Relaxed structures from a DFT study of SiH2(NMe2)2 adsorbed on amorphous HfO2 with 6.7 OH per nm²

They can include metastable forms and reference structures, such as a clean host or a free molecule. Learned potentials proposed many of the starting structures, and made any amorphous part.

A slab (C4H28Hf28N2O63Si), relaxed in r2SCAN+rVV10 with the first 49 atoms held:
126
Lattice="11.0452 0 0 -0.3012 10.8186 0 0 0 34" pbc="T T F"
H 3.936 6.808 5
O 4.146 7.473 5.655
H 0.503 1.544 6.021
H 2.618 3.776 6.006
O 1.034 0.885 6.479
O 1.971 3.436 6.627
H 6.892 8.544 6.691
O 1.544 9.102 6.869
O 9.528 8.735 7.066
Hf 3.057 7.979 7.209
H 4.377 10.627 7.22
O 2.018 6.307 7.3
O 4.565 9.685 7.311
O 6.901 8.257 7.61
Hf -0.088 9.996 7.559
O 10.165 4.413 7.75
Hf 2.333 1.742 7.914
O 4.261 1.958 7.916
Hf 1.026 4.792 7.981
H 6.879 6.044 7.958
O 9.872 0.572 8.287
O 6.962 5.309 8.578
O 7.571 2.533 8.751
Hf 8.725 8.243 8.782
O 1.72 0.124 8.932
Hf 5.617 9.168 9.042
O 1.548 3.061 9.13
Hf 8.717 4.309 9.109
O 3.958 7.954 9.117
Hf 5.618 2.347 9.356
O 9.403 6.454 9.389
O 10.53 9.066 9.431
O 5.564 0.263 9.567
Hf 8.797 1.012 9.78
O 7.66 9.826 9.836
O 0.983 5.385 9.872
O 5.046 4.194 9.951
O 6.887 7.56 9.973
O 9.74 2.813 10.215
Hf 6.206 5.764 10.69
O 1.466 8.172 10.661
Hf 0.733 10.249 10.7
Hf -0.152 6.857 10.828
Hf 0.517 3.438 10.92
O 7.726 4.499 10.956
O 4.279 2.079 11.061
O 6.846 1.814 11.203
Hf 3.387 7.977 11.179
O 5.192 9.052 11.168
O 9.959 0.165 11.25
O 0.988 1.477 11.334
O 4.178 6.114 11.336
O 2.79 10.164 11.542
Hf 5.19 0.302 11.64
O 10.284 5.043 11.581
Hf 4.035 3.989 11.781
O 9.389 8.096 11.794
Hf 7.366 8.723 11.775
O 2.086 3.909 12.148
O 6.728 6.894 12.479
Hf 7.481 3.119 12.61
O 5.789 4.258 12.606
O 6.687 10.472 12.571
O 0.443 9.892 12.717
O 0.379 6.87 12.914
Hf 10.771 1.053 12.963
O -0.08 3.154 13.173
O 3.005 8.112 13.248
O 8.852 1.72 13.279
O 4.386 0.176 13.502
Hf 10.213 5.149 13.561
Hf 10.134 8.579 13.736
Hf 2.232 10.076 13.735
O 8.279 4.675 13.817
H 5.808 4.818 13.942
O 7.935 8.75 13.881
O 3.194 5.239 14.018
O 1.551 1.228 14.057
O 6.552 1.905 14.135
Hf 1.847 3.312 14.12
O 3.888 2.886 14.181
Hf 7.943 0.165 14.277
O 9.649 10.491 14.348
Hf 7.405 6.674 14.379
Hf 1.905 6.808 14.37
O 9.444 6.814 14.61
O 0.729 5.033 14.802
O 5.887 5.247 14.871
O 0.97 8.616 14.864
Hf 4.882 1.338 15.039
H 10.092 2.612 15.443
O 6.068 10.637 15.641
O 3.068 10.69 15.69
Hf 4.144 4.688 15.78
H 5.926 9.706 15.886
H 10.901 1.13 15.999
O 6.6 7.596 15.969
H 7.756 3.051 16.052
O 2.309 3.573 16.217
O 2.907 6.449 16.186
C 10.169 1.891 16.262
H 2.447 10.769 16.418
N 8.843 1.284 16.488
H 1.623 4.175 16.532
H 6.017 7.079 16.547
O 4.851 2.764 16.628
H 10.193 7.991 16.751
C 7.926 2.372 16.89
H 3.104 6.9 17.01
H 6.968 1.958 17.193
H 10.515 2.436 17.153
H 8.51 8.256 17.236
H 0.807 9.701 17.185
H 4.578 2.673 17.544
O 4.863 5.51 17.492
C 9.549 8.385 17.544
H 8.34 2.946 17.731
N 9.85 9.784 17.799
Si 8.974 0.177 17.895
H 5.605 5.096 17.94
C 0.213 10.017 18.054
H 7.343 10.384 18.087
H 0.707 0.254 18.258
H 9.726 7.777 18.442
H 0.555 9.438 18.923
H 9.339 1.112 19

A slab (C4H28Hf28N2O63Si), relaxed in r2SCAN+rVV10 with the first 49 atoms held:
126
Lattice="11.0452 0 0 -0.3012 10.8186 0 0 0 34" pbc="T T F"
H 3.936 6.808 5
O 4.146 7.473 5.655
H 0.503 1.544 6.021
H 2.618 3.776 6.006
O 1.034 0.885 6.479
O 1.971 3.436 6.627
H 6.892 8.544 6.691
O 1.544 9.102 6.869
O 9.528 8.735 7.066
Hf 3.057 7.979 7.209
H 4.377 10.627 7.22
O 2.018 6.307 7.3
O 4.565 9.685 7.311
O 6.901 8.257 7.61
Hf -0.088 9.996 7.559
O 10.165 4.413 7.75
Hf 2.333 1.742 7.914
O 4.261 1.958 7.916
Hf 1.026 4.792 7.981
H 6.879 6.044 7.958
O 9.872 0.572 8.287
O 6.962 5.309 8.578
O 7.571 2.533 8.751
Hf 8.725 8.243 8.782
O 1.72 0.124 8.932
Hf 5.617 9.168 9.042
O 1.548 3.061 9.13
Hf 8.717 4.309 9.109
O 3.958 7.954 9.117
Hf 5.618 2.347 9.356
O 9.403 6.454 9.389
O 10.53 9.066 9.431
O 5.564 0.263 9.567
Hf 8.797 1.012 9.78
O 7.66 9.826 9.836
O 0.983 5.385 9.872
O 5.046 4.194 9.951
O 6.887 7.56 9.973
O 9.74 2.813 10.215
Hf 6.206 5.764 10.69
O 1.466 8.172 10.661
Hf 0.733 10.249 10.7
Hf -0.152 6.857 10.828
Hf 0.517 3.438 10.92
O 7.726 4.499 10.956
O 4.279 2.079 11.061
O 6.846 1.814 11.203
Hf 3.387 7.977 11.179
O 5.192 9.052 11.168
O 9.972 0.16 11.252
O 0.988 1.482 11.344
O 4.174 6.114 11.331
O 2.796 10.178 11.55
Hf 5.157 0.3 11.636
O 10.301 5.038 11.6
Hf 7.384 8.697 11.747
Hf 4.028 3.998 11.779
O 9.409 8.092 11.794
O 2.084 3.888 12.162
O 6.739 6.888 12.47
O 6.692 10.457 12.493
Hf 7.489 3.132 12.598
O 5.782 4.255 12.604
O 0.453 9.906 12.73
O 0.395 6.872 12.922
Hf 10.793 1.062 12.985
O 8.861 1.716 13.218
O -0.073 3.152 13.236
O 3.02 8.114 13.243
O 4.435 0.151 13.528
Hf 10.235 5.153 13.586
O 8.292 4.698 13.798
Hf 10.163 8.596 13.753
O 7.948 8.767 13.841
Hf 2.255 10.088 13.758
H 5.813 4.874 13.91
O 3.214 5.211 14.017
Hf 7.917 0.143 14.141
O 1.567 1.224 14.08
O 6.57 1.874 14.085
O 3.896 2.853 14.229
Hf 1.863 3.323 14.155
Hf 7.433 6.699 14.38
Hf 1.936 6.804 14.376
O 9.633 10.526 14.399
O 9.472 6.839 14.626
O 0.759 5.044 14.828
O 5.898 5.315 14.833
O 0.997 8.626 14.865
Hf 4.927 1.358 15.073
O 3.125 10.697 15.709
O 6.233 10.699 15.697
Hf 4.21 4.689 15.794
H 8.682 1.986 15.896
O 6.668 7.628 15.979
H 6.12 9.767 15.963
O 2.4 3.565 16.233
O 2.961 6.468 16.168
H 2.532 10.726 16.465
H 10.649 0.684 16.621
O 5.14 2.855 16.564
H 1.707 4.122 16.609
H 8.913 4.379 16.611
H 6.085 7.116 16.561
Si 8.937 2.947 16.995
H 3.177 6.925 16.984
H 5.989 2.921 17.062
H 1.124 1.346 17.229
C 0.054 1.239 17.446
O 4.91 5.579 17.478
N 10.502 2.561 17.567
H 7.473 0.703 17.874
H 5.551 5.124 18.027
N 7.579 2.795 18.089
H 10.99 0.651 18.368
H 1.14 3.384 18.519
C 7.348 1.461 18.648
C 0.05 3.363 18.623
H 10.726 4.391 18.575
H 7.611 4.818 18.677
H 6.324 1.386 19.026
C 7.409 3.832 19.104
H 8.033 1.241 19.478
H 6.383 3.817 19.49
H 10.873 2.966 19.625
H 8.078 3.69 19.964

A slab (C4H28Hf28N2O63Si), relaxed in r2SCAN+rVV10 with the first 49 atoms held:
126
Lattice="11.0452 0 0 -0.3012 10.8186 0 0 0 34" pbc="T T F"
H 3.936 6.808 5
O 4.146 7.473 5.655
H 0.503 1.544 6.021
H 2.618 3.776 6.006
O 1.034 0.885 6.479
O 1.971 3.436 6.627
H 6.892 8.544 6.691
O 1.544 9.102 6.869
O 9.528 8.735 7.066
Hf 3.057 7.979 7.209
H 4.377 10.627 7.22
O 2.018 6.307 7.3
O 4.565 9.685 7.311
O 6.901 8.257 7.61
Hf -0.088 9.996 7.559
O 10.165 4.413 7.75
Hf 2.333 1.742 7.914
O 4.261 1.958 7.916
Hf 1.026 4.792 7.981
H 6.879 6.044 7.958
O 9.872 0.572 8.287
O 6.962 5.309 8.578
O 7.571 2.533 8.751
Hf 8.725 8.243 8.782
O 1.72 0.124 8.932
Hf 5.617 9.168 9.042
O 1.548 3.061 9.13
Hf 8.717 4.309 9.109
O 3.958 7.954 9.117
Hf 5.618 2.347 9.356
O 9.403 6.454 9.389
O 10.53 9.066 9.431
O 5.564 0.263 9.567
Hf 8.797 1.012 9.78
O 7.66 9.826 9.836
O 0.983 5.385 9.872
O 5.046 4.194 9.951
O 6.887 7.56 9.973
O 9.74 2.813 10.215
Hf 6.206 5.764 10.69
O 1.466 8.172 10.661
Hf 0.733 10.249 10.7
Hf -0.152 6.857 10.828
Hf 0.517 3.438 10.92
O 7.726 4.499 10.956
O 4.279 2.079 11.061
O 6.846 1.814 11.203
Hf 3.387 7.977 11.179
O 5.192 9.052 11.168
O 9.963 0.161 11.247
O 0.989 1.477 11.333
O 4.178 6.113 11.335
O 2.794 10.162 11.542
Hf 5.182 0.299 11.639
O 10.288 5.043 11.583
Hf 4.031 3.994 11.771
O 9.393 8.091 11.792
Hf 7.368 8.724 11.769
O 2.089 3.892 12.152
O 6.729 6.894 12.478
Hf 7.477 3.114 12.619
O 5.778 4.242 12.614
O 6.678 10.47 12.561
O 0.447 9.893 12.716
O 0.38 6.869 12.916
Hf 10.774 1.059 12.96
O -0.081 3.155 13.185
O 3.009 8.109 13.248
O 8.849 1.709 13.258
O 4.381 0.194 13.504
Hf 10.213 5.15 13.565
Hf 10.144 8.576 13.737
Hf 2.233 10.076 13.739
O 8.277 4.682 13.811
H 5.804 4.828 13.944
O 7.944 8.758 13.864
O 3.192 5.221 14.018
O 1.55 1.229 14.064
Hf 1.849 3.317 14.135
O 6.569 1.893 14.166
O 3.889 2.875 14.25
Hf 7.94 0.153 14.264
Hf 7.404 6.683 14.376
Hf 1.91 6.806 14.375
O 9.668 10.502 14.357
O 9.444 6.822 14.621
O 0.729 5.038 14.806
O 5.883 5.265 14.867
O 0.973 8.612 14.862
Hf 4.892 1.317 15.066
H 9.5 2.944 15.592
O 6.061 10.575 15.62
H 10.75 1.671 15.702
O 3.068 10.668 15.693
Hf 4.15 4.67 15.786
H 5.929 9.625 15.805
O 6.565 7.624 15.945
C 9.903 2.135 16.206
O 2.302 3.586 16.23
O 2.92 6.442 16.184
H 8.586 9.295 16.448
H 2.438 10.724 16.416
N 8.844 1.138 16.453
H 5.971 7.095 16.5
O 4.898 2.771 16.629
H 1.624 4.193 16.55
H 7.383 2.623 16.723
H 3.119 6.904 17.002
H 10.271 2.562 17.149
H 10.644 10.541 17.145
Si 9.167 10.434 17.186
C 7.815 1.79 17.282
H 7.025 1.084 17.527
O 4.889 5.509 17.49
H 4.964 2.74 17.584
H 5.677 5.158 17.911
H 8.245 2.179 18.215
H 7.089 8.926 18.261
N 8.668 10.194 18.8
C 7.445 9.485 19.128
H 6.648 10.17 19.452
H 10.473 0.587 19.613
C 9.54 0.103 19.912
H 7.621 8.775 19.946
H 8.862 0.88 20.292
H 9.464 10.245 20.746

A slab (C4H28Hf28N2O63Si), relaxed in r2SCAN+rVV10 with the first 49 atoms held:
126
Lattice="11.0452 0 0 -0.3012 10.8186 0 0 0 34" pbc="T T F"
H 3.936 6.808 5
O 4.146 7.473 5.655
H 0.503 1.544 6.021
H 2.618 3.776 6.006
O 1.034 0.885 6.479
O 1.971 3.436 6.627
H 6.892 8.544 6.691
O 1.544 9.102 6.869
O 9.528 8.735 7.066
Hf 3.057 7.979 7.209
H 4.377 10.627 7.22
O 2.018 6.307 7.3
O 4.565 9.685 7.311
O 6.901 8.257 7.61
Hf -0.088 9.996 7.559
O 10.165 4.413 7.75
Hf 2.333 1.742 7.914
O 4.261 1.958 7.916
Hf 1.026 4.792 7.981
H 6.879 6.044 7.958
O 9.872 0.572 8.287
O 6.962 5.309 8.578
O 7.571 2.533 8.751
Hf 8.725 8.243 8.782
O 1.72 0.124 8.932
Hf 5.617 9.168 9.042
O 1.548 3.061 9.13
Hf 8.717 4.309 9.109
O 3.958 7.954 9.117
Hf 5.618 2.347 9.356
O 9.403 6.454 9.389
O 10.53 9.066 9.431
O 5.564 0.263 9.567
Hf 8.797 1.012 9.78
O 7.66 9.826 9.836
O 0.983 5.385 9.872
O 5.046 4.194 9.951
O 6.887 7.56 9.973
O 9.74 2.813 10.215
Hf 6.206 5.764 10.69
O 1.466 8.172 10.661
Hf 0.733 10.249 10.7
Hf -0.152 6.857 10.828
Hf 0.517 3.438 10.92
O 7.726 4.499 10.956
O 4.279 2.079 11.061
O 6.846 1.814 11.203
Hf 3.387 7.977 11.179
O 5.192 9.052 11.168
O 9.98 0.155 11.242
O 0.988 1.483 11.339
O 4.172 6.112 11.328
O 2.797 10.173 11.549
Hf 5.167 0.301 11.637
O 10.3 5.036 11.599
Hf 4.023 4.003 11.765
O 9.405 8.089 11.797
Hf 7.379 8.701 11.754
O 2.085 3.871 12.169
O 6.736 6.887 12.473
O 6.689 10.457 12.51
Hf 7.481 3.124 12.604
O 5.77 4.247 12.608
O 0.453 9.899 12.726
O 0.394 6.867 12.921
Hf 10.792 1.061 12.976
O 8.857 1.706 13.189
O -0.076 3.15 13.243
O 3.021 8.108 13.243
O 4.421 0.166 13.522
Hf 10.232 5.147 13.585
Hf 10.161 8.589 13.75
O 8.287 4.692 13.814
Hf 2.25 10.089 13.753
H 5.797 4.876 13.918
O 7.947 8.761 13.855
O 3.203 5.197 14.019
O 1.575 1.221 14.065
O 6.561 1.873 14.086
Hf 7.928 0.148 14.17
Hf 1.86 3.323 14.171
O 3.894 2.859 14.312
Hf 7.432 6.693 14.383
Hf 1.936 6.801 14.375
O 9.644 10.519 14.382
O 9.47 6.831 14.629
O 0.749 5.045 14.833
O 5.885 5.315 14.841
O 0.994 8.618 14.863
Hf 4.93 1.325 15.084
H 8.568 1.631 15.712
O 3.109 10.685 15.709
O 6.183 10.662 15.674
Hf 4.197 4.669 15.8
H 6.072 9.731 15.942
O 6.696 7.603 16.012
O 2.979 6.468 16.159
O 2.373 3.576 16.257
H 7.986 3.757 16.323
H 2.502 10.757 16.45
H 10.831 1.59 16.498
O 5.116 2.816 16.602
H 6.113 7.083 16.587
H 1.702 4.133 16.667
H -0.232 10.003 16.838
Si 9.418 1.403 16.931
H 9.529 8.793 16.928
H 3.185 6.917 16.982
H 5.828 2.863 17.245
H 9.245 4.602 17.248
C 8.394 3.907 17.326
C 9.985 9.647 17.449
O 4.895 5.534 17.502
N 9.011 10.7 17.672
N 8.757 2.636 17.934
H 7.632 4.415 17.933
H 7.377 9.396 17.947
H 5.482 5.102 18.123
H 10.381 9.276 18.404
C 7.853 10.257 18.43
H 7.421 0.242 18.508
C 9.224 2.777 19.303
H 10.1 3.439 19.379
H 8.148 9.958 19.444
H 9.495 1.802 19.709
H 8.434 3.202 19.933
